Relaxed structures from a DFT study of AsMe3 adsorbed on bare Cu(111)

They can include metastable forms and reference structures, such as a clean host or a free molecule. Learned potentials proposed many of the starting structures, and made any amorphous part.

A slab (AsC3Cu64H9), relaxed in r2SCAN+rVV10 with the first 32 atoms held:
77
Lattice="10.07 0 0 -5.035 8.7209 0 0 0 27" pbc="T T F"
Cu 0 1.454 5
Cu 2.518 1.454 5
Cu 5.035 1.454 5
Cu 7.553 1.454 5
Cu -1.259 3.634 5
Cu 1.259 3.634 5
Cu 3.776 3.634 5
Cu 6.294 3.634 5
Cu -2.518 5.814 5
Cu 0 5.814 5
Cu 2.518 5.814 5
Cu 5.035 5.814 5
Cu -3.776 7.994 5
Cu -1.259 7.994 5
Cu 1.259 7.994 5
Cu 3.776 7.994 5
Cu 1.259 0.727 7.056
Cu 3.776 0.727 7.056
Cu 6.294 0.727 7.056
Cu 8.811 0.727 7.056
Cu 0 2.907 7.056
Cu 2.518 2.907 7.056
Cu 5.035 2.907 7.056
Cu 7.553 2.907 7.056
Cu -1.259 5.087 7.056
Cu 1.259 5.087 7.056
Cu 3.776 5.087 7.056
Cu 6.294 5.087 7.056
Cu -2.518 7.267 7.056
Cu 0 7.267 7.056
Cu 2.518 7.267 7.056
Cu 5.035 7.267 7.056
Cu 2.481 0.019 9.096
Cu 5.001 0.021 9.095
Cu 7.516 0.021 9.094
Cu 10.032 0.02 9.093
Cu 1.222 2.201 9.099
Cu 3.739 2.201 9.102
Cu 6.258 2.199 9.095
Cu 8.774 2.2 9.094
Cu -0.037 4.382 9.095
Cu 2.482 4.382 9.099
Cu 5 4.382 9.096
Cu 7.514 4.395 9.113
Cu -1.308 6.556 9.113
Cu 1.223 6.563 9.094
Cu 3.74 6.564 9.094
Cu 6.27 6.554 9.114
Cu -0.046 1.479 11.136
Cu 2.471 1.484 11.138
Cu 4.99 1.48 11.139
Cu 7.507 1.477 11.129
Cu -1.29 3.643 11.114
Cu 6.233 3.644 11.114
Cu 1.217 3.658 11.135
Cu 3.726 3.658 11.138
Cu -0.024 5.836 11.115
Cu 2.472 5.841 11.136
Cu 4.968 5.835 11.116
Cu -3.828 8.041 11.116
Cu -1.298 8.041 11.113
Cu 1.216 8.022 11.129
Cu 3.728 8.022 11.127
Cu -2.561 5.839 11.222
As -2.556 5.834 13.556
H 6.68 3.527 14.131
H -1.617 3.567 14.129
H 5.084 6.155 14.136
H -0.141 6.261 14.132
H -4.134 7.71 14.139
H -1.059 7.777 14.13
C 7.554 4.098 14.444
C -1.072 6.734 14.445
C 5.994 6.666 14.45
H 7.552 4.238 15.526
H 6.119 6.596 15.532
H -1.193 6.662 15.527

A slab (AsC3Cu64H9), relaxed in r2SCAN+rVV10 with the first 32 atoms held:
77
Lattice="10.07 0 0 -5.035 8.7209 0 0 0 27" pbc="T T F"
Cu 0 1.454 5
Cu 2.518 1.454 5
Cu 5.035 1.454 5
Cu 7.553 1.454 5
Cu -1.259 3.634 5
Cu 1.259 3.634 5
Cu 3.776 3.634 5
Cu 6.294 3.634 5
Cu -2.518 5.814 5
Cu 0 5.814 5
Cu 2.518 5.814 5
Cu 5.035 5.814 5
Cu -3.776 7.994 5
Cu -1.259 7.994 5
Cu 1.259 7.994 5
Cu 3.776 7.994 5
Cu 1.259 0.727 7.056
Cu 3.776 0.727 7.056
Cu 6.294 0.727 7.056
Cu 8.811 0.727 7.056
Cu 0 2.907 7.056
Cu 2.518 2.907 7.056
Cu 5.035 2.907 7.056
Cu 7.553 2.907 7.056
Cu -1.259 5.087 7.056
Cu 1.259 5.087 7.056
Cu 3.776 5.087 7.056
Cu 6.294 5.087 7.056
Cu -2.518 7.267 7.056
Cu 0 7.267 7.056
Cu 2.518 7.267 7.056
Cu 5.035 7.267 7.056
Cu 2.479 0.02 9.093
Cu 4.999 0.019 9.096
Cu 7.518 0.022 9.095
Cu 10.033 0.021 9.094
Cu 1.221 2.2 9.094
Cu 3.74 2.201 9.099
Cu 6.257 2.202 9.102
Cu 8.775 2.199 9.095
Cu -0.038 4.395 9.114
Cu 2.481 4.382 9.095
Cu 4.999 4.382 9.099
Cu 7.517 4.382 9.096
Cu -1.283 6.554 9.114
Cu 1.21 6.556 9.114
Cu 3.74 6.563 9.095
Cu 6.257 6.564 9.094
Cu -0.046 1.477 11.13
Cu 2.471 1.48 11.136
Cu 4.988 1.484 11.138
Cu 7.507 1.48 11.139
Cu -1.32 3.644 11.114
Cu 1.227 3.644 11.115
Cu 3.734 3.658 11.135
Cu 6.243 3.659 11.138
Cu -2.585 5.835 11.115
Cu 2.493 5.837 11.115
Cu 4.989 5.841 11.136
Cu -3.825 8.022 11.127
Cu -1.311 8.042 11.115
Cu 1.219 8.041 11.114
Cu 3.733 8.022 11.13
Cu -0.045 5.84 11.222
As -0.049 5.844 13.557
H -0.951 3.563 14.131
H 0.822 3.554 14.143
H -2.47 6.238 14.132
H 2.377 6.204 14.136
H 1.5 7.745 14.133
H -1.573 7.768 14.126
C -0.064 4.111 14.45
C -1.545 6.725 14.443
C 1.458 6.702 14.448
H -0.071 4.253 15.532
H 1.334 6.635 15.529
H -1.423 6.658 15.525

A slab (AsC3Cu64H9), relaxed in rev-vdW-DF2 with the first 32 atoms held:
77
Lattice="10.204 0 0 -5.102 8.8369 0 0 0 27.3591" pbc="T T F"
Cu 0 1.473 5.066
Cu 2.551 1.473 5.066
Cu 5.102 1.473 5.066
Cu 7.653 1.473 5.066
Cu -1.276 3.682 5.066
Cu 1.276 3.682 5.066
Cu 3.826 3.682 5.066
Cu 6.378 3.682 5.066
Cu -2.551 5.891 5.066
Cu 0 5.891 5.066
Cu 2.551 5.891 5.066
Cu 5.102 5.891 5.066
Cu -3.826 8.1 5.066
Cu -1.276 8.1 5.066
Cu 1.276 8.1 5.066
Cu 3.826 8.1 5.066
Cu 1.276 0.737 7.15
Cu 3.826 0.737 7.15
Cu 6.378 0.737 7.15
Cu 8.928 0.737 7.15
Cu 0 2.946 7.15
Cu 2.551 2.946 7.15
Cu 5.102 2.946 7.15
Cu 7.653 2.946 7.15
Cu -1.276 5.155 7.15
Cu 1.276 5.155 7.15
Cu 3.826 5.155 7.15
Cu 6.378 5.155 7.15
Cu -2.551 7.364 7.15
Cu 0 7.364 7.15
Cu 2.552 7.364 7.15
Cu 5.102 7.364 7.15
Cu 2.517 0.019 9.213
Cu 5.071 0.021 9.212
Cu 7.618 0.02 9.213
Cu 10.168 0.019 9.21
Cu 1.241 2.229 9.218
Cu 3.792 2.229 9.22
Cu 6.344 2.226 9.212
Cu 8.893 2.227 9.212
Cu -0.034 4.438 9.212
Cu 2.517 4.438 9.218
Cu 5.069 4.438 9.213
Cu 7.617 4.453 9.234
Cu -1.323 6.641 9.234
Cu 1.242 6.649 9.211
Cu 3.792 6.649 9.211
Cu 6.357 6.639 9.234
Cu -0.042 1.496 11.284
Cu 2.509 1.501 11.287
Cu 5.061 1.496 11.287
Cu 7.612 1.494 11.278
Cu -1.302 3.689 11.259
Cu 1.238 3.704 11.284
Cu 3.781 3.704 11.287
Cu 6.321 3.69 11.258
Cu -0.02 5.911 11.259
Cu 2.51 5.916 11.284
Cu 5.039 5.909 11.259
Cu -3.873 8.147 11.259
Cu -1.31 8.146 11.258
Cu 1.236 8.126 11.278
Cu 3.783 8.126 11.275
Cu -2.591 5.915 11.379
As -2.6 5.921 13.753
H -1.681 3.63 14.344
H 6.737 3.608 14.339
H -0.165 6.327 14.344
H 5.158 6.271 14.34
H -4.171 7.828 14.34
H -1.075 7.864 14.339
C 7.622 4.174 14.657
C -1.098 6.814 14.657
C 6.079 6.778 14.655
H 7.617 4.318 15.746
H -1.224 6.743 15.746
H 6.204 6.708 15.745

A slab (AsC3Cu64H9), relaxed in vdW-DF2 with the first 32 atoms held:
77
Lattice="10.6168 0 0 -5.3084 9.1944 0 0 0 28.4661" pbc="T T F"
Cu 0 1.533 5.271
Cu 2.655 1.533 5.271
Cu 5.308 1.533 5.271
Cu 7.963 1.533 5.271
Cu -1.327 3.831 5.271
Cu 1.327 3.831 5.271
Cu 3.981 3.831 5.271
Cu 6.636 3.831 5.271
Cu -2.655 6.13 5.271
Cu 0 6.13 5.271
Cu 2.655 6.13 5.271
Cu 5.308 6.13 5.271
Cu -3.981 8.428 5.271
Cu -1.327 8.428 5.271
Cu 1.327 8.428 5.271
Cu 3.981 8.428 5.271
Cu 1.327 0.766 7.439
Cu 3.981 0.766 7.439
Cu 6.636 0.766 7.439
Cu 9.289 0.766 7.439
Cu 0 3.065 7.439
Cu 2.655 3.065 7.439
Cu 5.308 3.065 7.439
Cu 7.963 3.065 7.439
Cu -1.327 5.363 7.439
Cu 1.327 5.363 7.439
Cu 3.981 5.363 7.439
Cu 6.636 5.363 7.439
Cu -2.655 7.662 7.439
Cu 0 7.662 7.439
Cu 2.655 7.662 7.439
Cu 5.308 7.662 7.439
Cu 2.63 0.015 9.579
Cu 5.288 0.015 9.578
Cu 7.936 0.015 9.584
Cu 10.587 0.015 9.576
Cu 1.301 2.313 9.588
Cu 3.955 2.314 9.589
Cu 6.612 2.309 9.578
Cu 9.262 2.31 9.577
Cu -0.025 4.611 9.578
Cu 2.629 4.612 9.588
Cu 5.283 4.611 9.579
Cu 7.935 4.634 9.62
Cu -1.373 6.901 9.62
Cu 1.303 6.914 9.577
Cu 3.954 6.914 9.577
Cu 6.629 6.899 9.617
Cu -0.028 1.547 11.749
Cu 5.283 1.546 11.749
Cu 7.937 1.544 11.742
Cu -1.332 3.82 11.709
Cu 1.306 3.843 11.748
Cu 6.587 3.821 11.709
Cu 0.007 6.139 11.709
Cu 2.628 6.147 11.749
Cu 5.248 6.137 11.709
Cu 1.304 8.444 11.742
Cu 3.952 8.445 11.739
Cu -4.018 8.477 11.708
Cu -1.342 8.474 11.71
Cu 2.627 1.554 11.75
Cu 3.948 3.843 11.75
Cu -2.679 6.144 11.891
As -2.695 6.151 14.402
H -1.861 3.805 15.045
H 6.979 3.843 15.034
H -0.228 6.491 15.044
H 5.469 6.603 15.032
H -1.083 8.049 15.043
H -4.223 8.121 15.035
C 7.877 4.376 15.343
C -1.14 7.004 15.346
C 6.402 7.075 15.339
H 7.873 4.535 16.422
H -1.282 6.928 16.425
H 6.535 6.993 16.418

The free adsorbate (AsC3H9), relaxed in rev-vdW-DF2:
13
AsC3H9
As 0.3 0.473 0.902
C -0.825 -1.162 0.938
H -1.035 -1.511 -0.082
H -1.769 -0.94 1.452
H -0.299 -1.949 1.494
C -0.785 1.448 -0.443
H -1.728 1.771 0.018
H -0.234 2.338 -0.775
H -1 0.806 -1.308
C 1.65 -0.223 -0.375
H 2.295 0.602 -0.703
H 1.161 -0.676 -1.248
H 2.271 -0.975 0.13

The free adsorbate (AsC3H9), relaxed in vdW-DF2:
13
AsC3H9
As 0.305 0.48 0.918
C -0.843 -1.188 0.953
H -1.051 -1.531 -0.061
H -1.779 -0.962 1.464
H -0.318 -1.968 1.504
C -0.802 1.475 -0.456
H -1.737 1.793 0.005
H -0.252 2.356 -0.784
H -1.014 0.835 -1.313
C 1.682 -0.229 -0.386
H 2.319 0.593 -0.711
H 1.194 -0.679 -1.252
H 2.296 -0.975 0.118
